Relaxed surfaces of O9Ni10 (R-3m)

Miller indices refer to the conventional cell with roughly a = 2.9 Å, c = 71.0 Å. A slab's termination, or an adsorbate's site, needn't be the most stable one. Unless it was free, the lattice is the bulk crystal's, which may come from another functional.

A (0001) slab (10 Ni and 9 O atoms), relaxed in r2SCAN:
19
Lattice="2.9221 0 0 -1.461 2.5306 0 0 0 35.7335" pbc="T T F"
Ni 0 0 7.041
O 0 1.687 8.205
Ni 1.461 0.844 9.404
O 0 0 10.616
Ni 0 1.687 11.824
O 1.461 0.844 13.033
Ni 0 0 14.241
O 0 1.687 15.45
Ni 1.461 0.844 16.658
O 0 0 17.867
Ni 0 1.687 19.075
O 1.461 0.844 20.284
Ni 0 0 21.492
O 0 1.687 22.701
Ni 1.461 0.844 23.909
O 0 0 25.118
Ni 0 1.687 26.329
O 1.461 0.844 27.529
Ni 0 0 28.693

A (0001) slab with H added as an adsorbate (1 H, 70 Ni and 63 O atoms, net moment 0.1 μB), relaxed in r2SCAN with the first 70 atoms held:
134
Lattice="-1.461 7.5918 0 -7.3052 2.5306 0 0 0 35.7335" pbc="T T F"
Ni 0 0 5.791
Ni -4.383 2.531 5.791
Ni -1.461 2.531 5.791
Ni -5.844 5.061 5.791
Ni -2.922 5.061 5.791
Ni -7.305 7.592 5.791
Ni -4.383 7.592 5.791
O -2.922 1.687 6.955
O -7.305 4.218 6.955
O -4.383 4.218 6.955
O -1.461 4.218 6.955
O -5.844 6.748 6.955
O -2.922 6.748 6.955
O -7.305 9.279 6.955
Ni -1.461 0.844 8.154
Ni -5.844 3.374 8.154
Ni -2.922 3.374 8.154
Ni -7.305 5.905 8.154
Ni -4.383 5.905 8.154
Ni -1.461 5.905 8.154
Ni -5.844 8.435 8.154
O 0 0 9.366
O -4.383 2.531 9.366
O -1.461 2.531 9.366
O -5.844 5.061 9.366
O -2.922 5.061 9.366
O -7.305 7.592 9.366
O -4.383 7.592 9.366
Ni -2.922 1.687 10.574
Ni -7.305 4.218 10.574
Ni -4.383 4.218 10.574
Ni -1.461 4.218 10.574
Ni -5.844 6.748 10.574
Ni -2.922 6.748 10.574
Ni -7.305 9.279 10.574
O -1.461 0.844 11.783
O -5.844 3.374 11.783
O -2.922 3.374 11.783
O -7.305 5.905 11.783
O -4.383 5.905 11.783
O -1.461 5.905 11.783
O -5.844 8.435 11.783
Ni 0 0 12.991
Ni -4.383 2.531 12.991
Ni -1.461 2.531 12.991
Ni -5.844 5.061 12.991
Ni -2.922 5.061 12.991
Ni -7.305 7.592 12.991
Ni -4.383 7.592 12.991
O -2.922 1.687 14.2
O -7.305 4.218 14.2
O -4.383 4.218 14.2
O -1.461 4.218 14.2
O -5.844 6.748 14.2
O -2.922 6.748 14.2
O -7.305 9.279 14.2
Ni -1.461 0.844 15.408
Ni -5.844 3.374 15.408
Ni -2.922 3.374 15.408
Ni -7.305 5.905 15.408
Ni -4.383 5.905 15.408
Ni -1.461 5.905 15.408
Ni -5.844 8.435 15.408
O 0 0 16.617
O -4.383 2.531 16.617
O -1.461 2.531 16.617
O -5.844 5.061 16.617
O -2.922 5.061 16.617
O -7.305 7.592 16.617
O -4.383 7.592 16.617
Ni -2.922 1.687 17.825
Ni -7.305 4.218 17.825
Ni -4.383 4.218 17.825
Ni -1.461 4.218 17.825
Ni -5.844 6.748 17.825
Ni -2.922 6.748 17.825
Ni -7.305 9.279 17.825
O -1.461 0.844 19.035
O -5.844 3.374 19.035
O -2.922 3.374 19.035
O -7.305 5.905 19.035
O -4.383 5.905 19.035
O -1.461 5.905 19.035
O -5.844 8.435 19.035
Ni 0 0 20.242
Ni -4.383 2.531 20.243
Ni -1.461 2.53 20.243
Ni -5.844 5.061 20.241
Ni -2.922 5.061 20.242
Ni -7.305 7.592 20.242
Ni -4.383 7.592 20.243
O -2.922 1.687 21.454
O -7.304 4.217 21.453
O -4.384 4.219 21.453
O -1.461 4.217 21.452
O -5.845 6.747 21.453
O -2.922 6.749 21.452
O -7.305 9.279 21.452
Ni -1.461 0.842 22.661
Ni -5.843 3.376 22.66
Ni -2.921 3.375 22.661
Ni -7.304 5.903 22.66
Ni -4.385 5.905 22.66
Ni -1.461 5.905 22.659
Ni -5.846 8.436 22.661
O -7.298 2.532 23.867
O -4.386 2.539 23.866
O -1.453 2.529 23.866
O -5.844 5.061 23.893
O -2.927 5.067 23.867
O -7.308 7.585 23.867
O -4.389 7.586 23.866
Ni -2.922 1.687 25.07
Ni -7.297 4.21 25.087
Ni -4.381 4.228 25.087
Ni -1.461 4.218 25.077
Ni -5.855 6.745 25.087
Ni -2.922 6.748 25.077
Ni -7.306 9.279 25.077
O -1.432 0.83 26.221
O -2.925 3.406 26.221
O -5.87 8.417 26.221
O -5.788 3.349 26.35
O -7.355 5.868 26.35
O -1.461 5.905 26.291
O -4.389 5.966 26.35
Ni -0.017 0.01 27.431
Ni -2.922 5.041 27.431
Ni -5.844 5.061 27.445
Ni -7.288 7.602 27.431
Ni -4.34 2.502 27.463
Ni -1.507 2.507 27.463
Ni -4.38 7.644 27.463
H -2.922 1.687 28.287

A (0001) slab (70 Ni and 63 O atoms), relaxed in r2SCAN with the first 70 atoms held:
133
Lattice="-1.461 7.5918 0 -7.3052 2.5306 0 0 0 35.7335" pbc="T T F"
Ni 0 0 5.791
Ni -4.383 2.531 5.791
Ni -1.461 2.531 5.791
Ni -5.844 5.061 5.791
Ni -2.922 5.061 5.791
Ni -7.305 7.592 5.791
Ni -4.383 7.592 5.791
O -2.922 1.687 6.955
O -7.305 4.218 6.955
O -4.383 4.218 6.955
O -1.461 4.218 6.955
O -5.844 6.748 6.955
O -2.922 6.748 6.955
O -7.305 9.279 6.955
Ni -1.461 0.844 8.154
Ni -5.844 3.374 8.154
Ni -2.922 3.374 8.154
Ni -7.305 5.905 8.154
Ni -4.383 5.905 8.154
Ni -1.461 5.905 8.154
Ni -5.844 8.435 8.154
O 0 0 9.366
O -4.383 2.531 9.366
O -1.461 2.531 9.366
O -5.844 5.061 9.366
O -2.922 5.061 9.366
O -7.305 7.592 9.366
O -4.383 7.592 9.366
Ni -2.922 1.687 10.574
Ni -7.305 4.218 10.574
Ni -4.383 4.218 10.574
Ni -1.461 4.218 10.574
Ni -5.844 6.748 10.574
Ni -2.922 6.748 10.574
Ni -7.305 9.279 10.574
O -1.461 0.844 11.783
O -5.844 3.374 11.783
O -2.922 3.374 11.783
O -7.305 5.905 11.783
O -4.383 5.905 11.783
O -1.461 5.905 11.783
O -5.844 8.435 11.783
Ni 0 0 12.991
Ni -4.383 2.531 12.991
Ni -1.461 2.531 12.991
Ni -5.844 5.061 12.991
Ni -2.922 5.061 12.991
Ni -7.305 7.592 12.991
Ni -4.383 7.592 12.991
O -2.922 1.687 14.2
O -7.305 4.218 14.2
O -4.383 4.218 14.2
O -1.461 4.218 14.2
O -5.844 6.748 14.2
O -2.922 6.748 14.2
O -7.305 9.279 14.2
Ni -1.461 0.844 15.408
Ni -5.844 3.374 15.408
Ni -2.922 3.374 15.408
Ni -7.305 5.905 15.408
Ni -4.383 5.905 15.408
Ni -1.461 5.905 15.408
Ni -5.844 8.435 15.408
O 0 0 16.617
O -4.383 2.531 16.617
O -1.461 2.531 16.617
O -5.844 5.061 16.617
O -2.922 5.061 16.617
O -7.305 7.592 16.617
O -4.383 7.592 16.617
Ni -2.922 1.687 17.824
Ni -7.305 4.218 17.824
Ni -4.383 4.218 17.824
Ni -1.461 4.218 17.824
Ni -5.844 6.748 17.824
Ni -2.922 6.748 17.824
Ni -7.305 9.279 17.824
O -1.461 0.844 19.032
O -5.844 3.374 19.032
O -2.922 3.374 19.032
O -7.305 5.905 19.032
O -4.383 5.905 19.032
O -1.461 5.905 19.032
O -5.844 8.435 19.032
Ni 0 0 20.24
Ni -4.383 2.53 20.24
Ni -1.461 2.531 20.24
Ni -5.844 5.061 20.239
Ni -2.922 5.061 20.24
Ni -7.305 7.592 20.24
Ni -4.383 7.592 20.24
O -2.922 1.687 21.448
O -7.305 4.218 21.448
O -4.383 4.218 21.448
O -1.461 4.218 21.448
O -5.844 6.748 21.448
O -2.922 6.748 21.448
O -7.305 9.278 21.448
Ni -1.461 0.843 22.656
Ni -5.845 3.375 22.656
Ni -2.922 3.374 22.656
Ni -7.304 5.905 22.656
Ni -4.383 5.904 22.656
Ni -1.461 5.905 22.657
Ni -5.845 8.435 22.656
O -7.304 2.53 23.865
O -4.385 2.532 23.863
O -1.459 2.532 23.863
O -5.844 5.061 23.867
O -2.922 5.062 23.865
O -7.306 7.591 23.865
O -4.383 7.589 23.863
Ni -2.922 1.687 25.067
Ni -7.302 4.217 25.076
Ni -4.384 4.22 25.076
Ni -1.458 4.22 25.078
Ni -5.846 6.746 25.076
Ni -2.922 6.744 25.078
Ni -7.309 9.281 25.078
O -1.457 0.84 26.265
O -5.839 3.375 26.281
O -2.921 3.379 26.265
O -7.307 5.899 26.281
O -4.387 5.909 26.281
O -1.461 5.905 26.284
O -5.849 8.434 26.265
Ni -7.303 2.543 27.44
Ni -4.359 2.526 27.435
Ni -1.477 2.512 27.435
Ni -5.844 5.061 27.441
Ni -2.934 5.057 27.44
Ni -7.296 7.584 27.44
Ni -4.391 7.615 27.435

A (0001) slab with S added as an adsorbate (70 Ni, 63 O and 1 S atoms, net moment 1 μB), relaxed in r2SCAN with the first 70 atoms held:
134
Lattice="-1.461 7.5918 0 -7.3052 2.5306 0 0 0 35.7335" pbc="T T F"
Ni 0 0 5.791
Ni -4.383 2.531 5.791
Ni -1.461 2.531 5.791
Ni -5.844 5.061 5.791
Ni -2.922 5.061 5.791
Ni -7.305 7.592 5.791
Ni -4.383 7.592 5.791
O -2.922 1.687 6.955
O -7.305 4.218 6.955
O -4.383 4.218 6.955
O -1.461 4.218 6.955
O -5.844 6.748 6.955
O -2.922 6.748 6.955
O -7.305 9.279 6.955
Ni -1.461 0.844 8.154
Ni -5.844 3.374 8.154
Ni -2.922 3.374 8.154
Ni -7.305 5.905 8.154
Ni -4.383 5.905 8.154
Ni -1.461 5.905 8.154
Ni -5.844 8.435 8.154
O 0 0 9.366
O -4.383 2.531 9.366
O -1.461 2.531 9.366
O -5.844 5.061 9.366
O -2.922 5.061 9.366
O -7.305 7.592 9.366
O -4.383 7.592 9.366
Ni -2.922 1.687 10.574
Ni -7.305 4.218 10.574
Ni -4.383 4.218 10.574
Ni -1.461 4.218 10.574
Ni -5.844 6.748 10.574
Ni -2.922 6.748 10.574
Ni -7.305 9.279 10.574
O -1.461 0.844 11.783
O -5.844 3.374 11.783
O -2.922 3.374 11.783
O -7.305 5.905 11.783
O -4.383 5.905 11.783
O -1.461 5.905 11.783
O -5.844 8.435 11.783
Ni 0 0 12.991
Ni -4.383 2.531 12.991
Ni -1.461 2.531 12.991
Ni -5.844 5.061 12.991
Ni -2.922 5.061 12.991
Ni -7.305 7.592 12.991
Ni -4.383 7.592 12.991
O -2.922 1.687 14.2
O -7.305 4.218 14.2
O -4.383 4.218 14.2
O -1.461 4.218 14.2
O -5.844 6.748 14.2
O -2.922 6.748 14.2
O -7.305 9.279 14.2
Ni -1.461 0.844 15.408
Ni -5.844 3.374 15.408
Ni -2.922 3.374 15.408
Ni -7.305 5.905 15.408
Ni -4.383 5.905 15.408
Ni -1.461 5.905 15.408
Ni -5.844 8.435 15.408
O 0 0 16.617
O -4.383 2.531 16.617
O -1.461 2.531 16.617
O -5.844 5.061 16.617
O -2.922 5.061 16.617
O -7.305 7.592 16.617
O -4.383 7.592 16.617
Ni -2.922 1.687 17.826
Ni -7.305 4.218 17.826
Ni -4.383 4.218 17.826
Ni -1.461 4.217 17.826
Ni -5.844 6.748 17.826
Ni -2.922 6.748 17.826
Ni -7.305 9.279 17.826
O -1.461 0.844 19.034
O -5.844 3.374 19.035
O -2.922 3.374 19.034
O -7.305 5.904 19.035
O -4.383 5.905 19.035
O -1.461 5.905 19.034
O -5.844 8.435 19.034
Ni 0 0 20.243
Ni -4.382 2.53 20.244
Ni -1.462 2.53 20.244
Ni -5.844 5.061 20.244
Ni -2.922 5.062 20.243
Ni -7.305 7.591 20.243
Ni -4.383 7.593 20.244
O -2.922 1.687 21.454
O -7.305 4.216 21.453
O -4.382 4.218 21.453
O -1.464 4.218 21.451
O -5.845 6.749 21.453
O -2.92 6.751 21.451
O -7.304 9.276 21.451
Ni -1.461 0.844 22.665
Ni -5.843 3.37 22.658
Ni -2.922 3.374 22.665
Ni -7.309 5.906 22.658
Ni -4.38 5.907 22.658
Ni -1.461 5.905 22.66
Ni -5.844 8.435 22.665
O -4.388 2.526 23.865
O -1.462 2.537 23.865
O -5.844 5.061 23.869
O -2.918 5.074 23.874
O -7.318 7.589 23.874
O -4.377 7.589 23.865
O -8.757 10.112 23.874
Ni -2.922 1.687 25.112
Ni -7.309 4.216 25.058
Ni -4.379 4.216 25.058
Ni -1.47 4.223 25.097
Ni -5.844 6.752 25.058
Ni -2.913 6.753 25.097
Ni -7.305 9.268 25.097
O -1.426 0.837 26.217
O -2.934 3.408 26.217
O -5.868 8.408 26.217
O -5.808 3.367 26.304
O -7.329 5.877 26.304
O -4.396 5.94 26.304
O -1.461 5.905 26.415
Ni -7.307 2.643 27.43
Ni -3.018 5.004 27.43
Ni -5.844 5.061 27.431
Ni -7.207 7.537 27.43
Ni -1.329 2.477 27.549
Ni -4.403 2.672 27.549
Ni -4.496 7.504 27.549
S -2.922 1.687 28.893

A (0001) slab with H added as an adsorbate (1 H, 70 Ni and 63 O atoms, net moment 2 μB), relaxed in r2SCAN with the first 70 atoms held:
134
Lattice="-1.461 7.5918 0 -7.3052 2.5306 0 0 0 35.7335" pbc="T T F"
Ni 0 0 5.791
Ni -4.383 2.531 5.791
Ni -1.461 2.531 5.791
Ni -5.844 5.061 5.791
Ni -2.922 5.061 5.791
Ni -7.305 7.592 5.791
Ni -4.383 7.592 5.791
O -2.922 1.687 6.955
O -7.305 4.218 6.955
O -4.383 4.218 6.955
O -1.461 4.218 6.955
O -5.844 6.748 6.955
O -2.922 6.748 6.955
O -7.305 9.279 6.955
Ni -1.461 0.844 8.154
Ni -5.844 3.374 8.154
Ni -2.922 3.374 8.154
Ni -7.305 5.905 8.154
Ni -4.383 5.905 8.154
Ni -1.461 5.905 8.154
Ni -5.844 8.435 8.154
O 0 0 9.366
O -4.383 2.531 9.366
O -1.461 2.531 9.366
O -5.844 5.061 9.366
O -2.922 5.061 9.366
O -7.305 7.592 9.366
O -4.383 7.592 9.366
Ni -2.922 1.687 10.574
Ni -7.305 4.218 10.574
Ni -4.383 4.218 10.574
Ni -1.461 4.218 10.574
Ni -5.844 6.748 10.574
Ni -2.922 6.748 10.574
Ni -7.305 9.279 10.574
O -1.461 0.844 11.783
O -5.844 3.374 11.783
O -2.922 3.374 11.783
O -7.305 5.905 11.783
O -4.383 5.905 11.783
O -1.461 5.905 11.783
O -5.844 8.435 11.783
Ni 0 0 12.991
Ni -4.383 2.531 12.991
Ni -1.461 2.531 12.991
Ni -5.844 5.061 12.991
Ni -2.922 5.061 12.991
Ni -7.305 7.592 12.991
Ni -4.383 7.592 12.991
O -2.922 1.687 14.2
O -7.305 4.218 14.2
O -4.383 4.218 14.2
O -1.461 4.218 14.2
O -5.844 6.748 14.2
O -2.922 6.748 14.2
O -7.305 9.279 14.2
Ni -1.461 0.844 15.408
Ni -5.844 3.374 15.408
Ni -2.922 3.374 15.408
Ni -7.305 5.905 15.408
Ni -4.383 5.905 15.408
Ni -1.461 5.905 15.408
Ni -5.844 8.435 15.408
O 0 0 16.617
O -4.383 2.531 16.617
O -1.461 2.531 16.617
O -5.844 5.061 16.617
O -2.922 5.061 16.617
O -7.305 7.592 16.617
O -4.383 7.592 16.617
Ni -2.922 1.687 17.823
Ni -7.305 4.218 17.824
Ni -4.383 4.218 17.824
Ni -1.461 4.218 17.824
Ni -5.844 6.748 17.824
Ni -2.922 6.748 17.824
Ni -7.305 9.279 17.824
O -1.461 0.843 19.034
O -5.844 3.375 19.035
O -2.922 3.374 19.033
O -7.305 5.905 19.035
O -4.384 5.904 19.035
O -1.461 5.905 19.035
O -5.844 8.435 19.033
Ni 0.001 0.001 20.241
Ni -4.382 2.53 20.24
Ni -1.461 2.53 20.24
Ni -5.844 5.061 20.244
Ni -2.922 5.061 20.241
Ni -7.305 7.592 20.241
Ni -4.383 7.592 20.24
O -2.922 1.686 21.45
O -7.308 4.217 21.454
O -4.38 4.217 21.452
O -1.464 4.215 21.451
O -5.844 6.752 21.453
O -2.921 6.75 21.45
O -7.302 9.277 21.451
Ni -1.465 0.847 22.662
Ni -5.839 3.366 22.657
Ni -2.924 3.367 22.661
Ni -7.315 5.906 22.657
Ni -4.377 5.912 22.655
Ni -1.46 5.905 22.654
Ni -5.839 8.437 22.665
O -5.844 5.066 23.826
O -4.371 2.51 23.879
O -1.491 2.532 23.894
O -2.914 5.064 23.871
O -7.32 7.594 23.865
O -4.361 7.609 23.881
O -1.46 7.582 23.867
Ni -7.325 4.212 25.027
Ni -4.372 4.201 25.032
Ni -5.835 6.772 25.033
Ni -1.495 4.231 25.092
Ni -2.89 6.758 25.096
Ni -7.299 9.255 25.109
Ni -2.924 1.68 25.177
O -5.857 3.423 26.142
O -7.303 5.906 26.145
O -4.376 5.871 26.174
O -5.842 8.423 26.324
O -1.46 0.801 26.427
O -1.451 5.885 26.361
O -2.958 3.322 26.456
Ni -5.867 5.111 27.408
Ni -3.002 5.119 27.446
Ni -1.225 2.615 27.477
Ni -7.217 2.655 27.491
Ni -4.59 2.764 27.515
Ni -7.251 7.404 27.465
Ni -4.437 7.352 27.458
H -5.885 2.226 28.447

A (0001) slab with H added as an adsorbate (1 H, 70 Ni and 63 O atoms, net moment 2 μB), relaxed in r2SCAN with the first 70 atoms held:
134
Lattice="-1.461 7.5918 0 -7.3052 2.5306 0 0 0 35.7335" pbc="T T F"
Ni 0 0 5.791
Ni -4.383 2.531 5.791
Ni -1.461 2.531 5.791
Ni -5.844 5.061 5.791
Ni -2.922 5.061 5.791
Ni -7.305 7.592 5.791
Ni -4.383 7.592 5.791
O -2.922 1.687 6.955
O -7.305 4.218 6.955
O -4.383 4.218 6.955
O -1.461 4.218 6.955
O -5.844 6.748 6.955
O -2.922 6.748 6.955
O -7.305 9.279 6.955
Ni -1.461 0.844 8.154
Ni -5.844 3.374 8.154
Ni -2.922 3.374 8.154
Ni -7.305 5.905 8.154
Ni -4.383 5.905 8.154
Ni -1.461 5.905 8.154
Ni -5.844 8.435 8.154
O 0 0 9.366
O -4.383 2.531 9.366
O -1.461 2.531 9.366
O -5.844 5.061 9.366
O -2.922 5.061 9.366
O -7.305 7.592 9.366
O -4.383 7.592 9.366
Ni -2.922 1.687 10.574
Ni -7.305 4.218 10.574
Ni -4.383 4.218 10.574
Ni -1.461 4.218 10.574
Ni -5.844 6.748 10.574
Ni -2.922 6.748 10.574
Ni -7.305 9.279 10.574
O -1.461 0.844 11.783
O -5.844 3.374 11.783
O -2.922 3.374 11.783
O -7.305 5.905 11.783
O -4.383 5.905 11.783
O -1.461 5.905 11.783
O -5.844 8.435 11.783
Ni 0 0 12.991
Ni -4.383 2.531 12.991
Ni -1.461 2.531 12.991
Ni -5.844 5.061 12.991
Ni -2.922 5.061 12.991
Ni -7.305 7.592 12.991
Ni -4.383 7.592 12.991
O -2.922 1.687 14.2
O -7.305 4.218 14.2
O -4.383 4.218 14.2
O -1.461 4.218 14.2
O -5.844 6.748 14.2
O -2.922 6.748 14.2
O -7.305 9.279 14.2
Ni -1.461 0.844 15.408
Ni -5.844 3.374 15.408
Ni -2.922 3.374 15.408
Ni -7.305 5.905 15.408
Ni -4.383 5.905 15.408
Ni -1.461 5.905 15.408
Ni -5.844 8.435 15.408
O 0 0 16.617
O -4.383 2.531 16.617
O -1.461 2.531 16.617
O -5.844 5.061 16.617
O -2.922 5.061 16.617
O -7.305 7.592 16.617
O -4.383 7.592 16.617
Ni -2.922 1.687 17.823
Ni -7.305 4.218 17.824
Ni -4.383 4.218 17.824
Ni -1.461 4.218 17.824
Ni -5.844 6.748 17.824
Ni -2.922 6.748 17.824
Ni -7.305 9.279 17.824
O -1.461 0.843 19.034
O -5.844 3.374 19.035
O -2.922 3.374 19.034
O -7.305 5.904 19.035
O -4.384 5.904 19.035
O -1.461 5.905 19.035
O -5.844 8.435 19.034
Ni 0 0 20.241
Ni -4.382 2.531 20.24
Ni -1.461 2.53 20.24
Ni -5.844 5.061 20.243
Ni -2.922 5.061 20.24
Ni -7.305 7.591 20.241
Ni -4.383 7.592 20.24
O -2.921 1.687 21.45
O -7.307 4.217 21.453
O -4.38 4.216 21.453
O -1.462 4.217 21.452
O -5.845 6.749 21.452
O -2.923 6.748 21.452
O -7.303 9.279 21.451
Ni -1.464 0.847 22.662
Ni -5.841 3.37 22.658
Ni -2.92 3.37 22.66
Ni -7.309 5.904 22.659
Ni -4.382 5.906 22.657
Ni -1.464 5.905 22.653
Ni -5.839 8.437 22.658
O -4.366 2.522 23.879
O -1.473 2.535 23.878
O -5.841 5.057 23.85
O -2.921 5.06 23.885
O -7.314 7.599 23.861
O -4.38 7.598 23.871
O -1.463 7.586 23.863
Ni -5.842 6.766 25.045
Ni -2.913 1.691 25.147
Ni -7.324 4.212 25.062
Ni -4.369 4.195 25.056
Ni -1.477 4.23 25.089
Ni -2.918 6.756 25.083
Ni -7.3 9.263 25.075
O -5.842 3.371 26.19
O -4.422 5.846 26.236
O -7.293 5.943 26.181
O -1.489 0.806 26.297
O -5.832 8.453 26.335
O -1.458 5.938 26.352
O -2.842 3.343 26.451
Ni -7.28 7.548 27.442
Ni -7.259 2.572 27.466
Ni -4.549 2.628 27.46
Ni -1.235 2.642 27.502
Ni -5.838 5.066 27.465
Ni -2.982 5.12 27.468
Ni -4.401 7.377 27.458
H -7.228 4.329 28.318

A (0001) slab (70 Ni and 63 O atoms, net moment 1.1 μB), relaxed in r2SCAN with the first 70 atoms held:
133
Lattice="-1.461 7.5918 0 -7.3052 2.5306 0 0 0 35.7335" pbc="T T F"
Ni 0 0 5.791
Ni -4.383 2.531 5.791
Ni -1.461 2.531 5.791
Ni -5.844 5.061 5.791
Ni -2.922 5.061 5.791
Ni -7.305 7.592 5.791
Ni -4.383 7.592 5.791
O -2.922 1.687 6.955
O -7.305 4.218 6.955
O -4.383 4.218 6.955
O -1.461 4.218 6.955
O -5.844 6.748 6.955
O -2.922 6.748 6.955
O -7.305 9.279 6.955
Ni -1.461 0.844 8.154
Ni -5.844 3.374 8.154
Ni -2.922 3.374 8.154
Ni -7.305 5.905 8.154
Ni -4.383 5.905 8.154
Ni -1.461 5.905 8.154
Ni -5.844 8.435 8.154
O 0 0 9.366
O -4.383 2.531 9.366
O -1.461 2.531 9.366
O -5.844 5.061 9.366
O -2.922 5.061 9.366
O -7.305 7.592 9.366
O -4.383 7.592 9.366
Ni -2.922 1.687 10.574
Ni -7.305 4.218 10.574
Ni -4.383 4.218 10.574
Ni -1.461 4.218 10.574
Ni -5.844 6.748 10.574
Ni -2.922 6.748 10.574
Ni -7.305 9.279 10.574
O -1.461 0.844 11.783
O -5.844 3.374 11.783
O -2.922 3.374 11.783
O -7.305 5.905 11.783
O -4.383 5.905 11.783
O -1.461 5.905 11.783
O -5.844 8.435 11.783
Ni 0 0 12.991
Ni -4.383 2.531 12.991
Ni -1.461 2.531 12.991
Ni -5.844 5.061 12.991
Ni -2.922 5.061 12.991
Ni -7.305 7.592 12.991
Ni -4.383 7.592 12.991
O -2.922 1.687 14.2
O -7.305 4.218 14.2
O -4.383 4.218 14.2
O -1.461 4.218 14.2
O -5.844 6.748 14.2
O -2.922 6.748 14.2
O -7.305 9.279 14.2
Ni -1.461 0.844 15.408
Ni -5.844 3.374 15.408
Ni -2.922 3.374 15.408
Ni -7.305 5.905 15.408
Ni -4.383 5.905 15.408
Ni -1.461 5.905 15.408
Ni -5.844 8.435 15.408
O 0 0 16.617
O -4.383 2.531 16.617
O -1.461 2.531 16.617
O -5.844 5.061 16.617
O -2.922 5.061 16.617
O -7.305 7.592 16.617
O -4.383 7.592 16.617
Ni -2.922 1.687 17.825
Ni -7.305 4.218 17.825
Ni -4.383 4.218 17.826
Ni -1.461 4.218 17.825
Ni -5.844 6.748 17.825
Ni -2.922 6.748 17.825
Ni -7.305 9.279 17.825
O -1.461 0.844 19.034
O -5.844 3.375 19.036
O -2.922 3.374 19.034
O -7.305 5.905 19.036
O -4.383 5.905 19.035
O -1.461 5.905 19.035
O -5.844 8.436 19.034
Ni 0 0.001 20.243
Ni -4.383 2.531 20.243
Ni -1.461 2.531 20.243
Ni -5.844 5.062 20.246
Ni -2.922 5.061 20.243
Ni -7.305 7.592 20.243
Ni -4.383 7.592 20.243
O -2.922 1.688 21.451
O -7.307 4.217 21.454
O -4.381 4.218 21.454
O -1.462 4.217 21.453
O -5.844 6.751 21.454
O -2.922 6.75 21.453
O -7.304 9.279 21.453
Ni -1.465 0.847 22.664
Ni -5.841 3.37 22.661
Ni -2.922 3.37 22.664
Ni -7.311 5.906 22.661
Ni -4.38 5.91 22.661
Ni -1.461 5.905 22.657
Ni -5.839 8.438 22.664
O -5.844 5.062 23.847
O -4.376 2.517 23.879
O -1.477 2.533 23.88
O -2.916 5.066 23.871
O -7.311 7.596 23.869
O -4.374 7.606 23.879
O -1.461 7.586 23.869
Ni -7.329 4.214 25.05
Ni -4.367 4.199 25.05
Ni -5.837 6.772 25.048
Ni -1.482 4.228 25.094
Ni -2.904 6.763 25.093
Ni -7.303 9.258 25.092
Ni -2.921 1.689 25.162
O -5.868 3.388 26.184
O -7.28 5.918 26.186
O -4.385 5.879 26.183
O -1.488 0.831 26.366
O -2.894 3.361 26.367
O -1.461 5.905 26.355
O -5.843 8.47 26.366
Ni -5.843 5.064 27.426
Ni -7.225 2.593 27.456
Ni -1.22 2.614 27.47
Ni -4.572 2.696 27.468
Ni -3.016 5.102 27.453
Ni -4.434 7.352 27.464
Ni -7.285 7.501 27.452
